Relaxed structures: Li2SrSnSe4

In Li2SrSnSe4, every Li atom was replaced by Na, Cu or Ag. Each began in the structure of Li2SrSnSe4, and the atoms and the lattice relaxed within its symmetry.

Li2SrSnSe4 (I-42m), relaxed in r2SCAN (VASP):
{"group": "I-42m", "cell": {"a": 7.034, "c": 8.3}, "sites": [["Li", "4d", 0, 0.5, 0.25], ["Se", "8i", 0.2083, 0.2083, 0.3256], ["Sn", "2b", 0, 0, 0.5], ["Sr", "2a", 0, 0, 0]]}

Li2SrSnSe4 (I-42m), relaxed in PBEsol (VASP):
{"group": "I-42m", "cell": {"a": 7.006, "c": 8.085}, "sites": [["Li", "4d", 0, 0.5, 0.25], ["Se", "8i", 0.2095, 0.2095, 0.3203], ["Sn", "2b", 0, 0, 0.5], ["Sr", "2a", 0, 0, 0]]}

Li2SrSnSe4 (I-42m), relaxed in rMS-RPBEl (VASP):
{"group": "I-42m", "cell": {"a": 7.114, "c": 8.482}, "sites": [["Li", "4d", 0, 0.5, 0.25], ["Se", "8i", 0.2069, 0.2069, 0.327], ["Sn", "2b", 0, 0, 0.5], ["Sr", "2a", 0, 0, 0]]}

Li2SrSnSe4 (I-42m), relaxed in B3PW91 (VASP):
{"group": "I-42m", "cell": {"a": 7.046, "c": 8.366}, "sites": [["Li", "4d", 0, 0.5, 0.25], ["Se", "8i", 0.2075, 0.2075, 0.3261], ["Sn", "2b", 0, 0, 0.5], ["Sr", "2a", 0, 0, 0]]}

Li2SrSnSe4 (I-42m), relaxed in WC (SIESTA):
{"group": "I-42m", "cell": {"a": 7.073, "c": 8.065}, "sites": [["Li", "4d", 0, 0.5, 0.25], ["Se", "8i", 0.2098, 0.2098, 0.3173], ["Sn", "2b", 0, 0, 0.5], ["Sr", "2a", 0, 0, 0]]}

Na2SrSnSe4 (I-42m), unstable to distortion according to a learned potential, relaxed in PBEsol (VASP):
{"group": "I-42m", "cell": {"a": 7.658, "c": 7.729}, "sites": [["Na", "4d", 0, 0.5, 0.25], ["Se", "8i", 0.1911, 0.1911, 0.3096], ["Sn", "2b", 0, 0, 0.5], ["Sr", "2a", 0, 0, 0]]}

Na2SrSnSe4 (I-42m), unstable to distortion according to a learned potential, relaxed in rMS-RPBEl (VASP):
{"group": "I-42m", "cell": {"a": 7.877, "c": 7.968}, "sites": [["Na", "4d", 0, 0.5, 0.25], ["Se", "8i", 0.1851, 0.1851, 0.3109], ["Sn", "2b", 0, 0, 0.5], ["Sr", "2a", 0, 0, 0]]}

Na2SrSnSe4 (I-42m), unstable to distortion according to a learned potential, relaxed in WC (SIESTA):
{"group": "I-42m", "cell": {"a": 7.688, "c": 7.736}, "sites": [["Na", "4d", 0, 0.5, 0.25], ["Se", "8i", 0.1925, 0.1925, 0.3072], ["Sn", "2b", 0, 0, 0.5], ["Sr", "2a", 0, 0, 0]]}

Cu2SrSnSe4 (I-42m), relaxed in PBEsol (VASP):
{"group": "I-42m", "cell": {"a": 6.712, "c": 8.596}, "sites": [["Cu", "4d", 0, 0.5, 0.25], ["Se", "8i", 0.2152, 0.2152, 0.323], ["Sn", "2b", 0, 0, 0.5], ["Sr", "2a", 0, 0, 0]]}

Cu2SrSnSe4 (I-42m), relaxed in B3PW91 (VASP) (doubtful: it relaxed to a cell whose proportions differ from the given one's by over 8%):
{"group": "I-42m", "cell": {"a": 6.582, "c": 9.806}, "sites": [["Cu", "4d", 0, 0.5, 0.25], ["Se", "8i", 0.2167, 0.2167, 0.3432], ["Sn", "2b", 0, 0, 0.5], ["Sr", "2a", 0, 0, 0]]}

Cu2SrSnSe4 (I-42m), relaxed in WC (SIESTA) (doubtful: it relaxed to a cell whose proportions differ from the given one's by over 8%):
{"group": "I-42m", "cell": {"a": 6.841, "c": 8.369}, "sites": [["Cu", "4d", 0, 0.5, 0.25], ["Se", "8i", 0.2154, 0.2154, 0.3182], ["Sn", "2b", 0, 0, 0.5], ["Sr", "2a", 0, 0, 0]]}

Ag2SrSnSe4 (I-42m), unstable to distortion according to a learned potential, relaxed in rMS-RPBEl (VASP):
{"group": "I-42m", "cell": {"a": 7.318, "c": 8.364}, "sites": [["Ag", "4d", 0, 0.5, 0.25], ["Se", "8i", 0.2015, 0.2015, 0.323], ["Sn", "2b", 0, 0, 0.5], ["Sr", "2a", 0, 0, 0]]}

Ag2SrSnSe4 (I-42m), unstable to distortion according to a learned potential, relaxed in WC (SIESTA):
{"group": "I-42m", "cell": {"a": 7.316, "c": 7.887}, "sites": [["Ag", "4d", 0, 0.5, 0.25], ["Se", "8i", 0.2045, 0.2045, 0.3128], ["Sn", "2b", 0, 0, 0.5], ["Sr", "2a", 0, 0, 0]]}
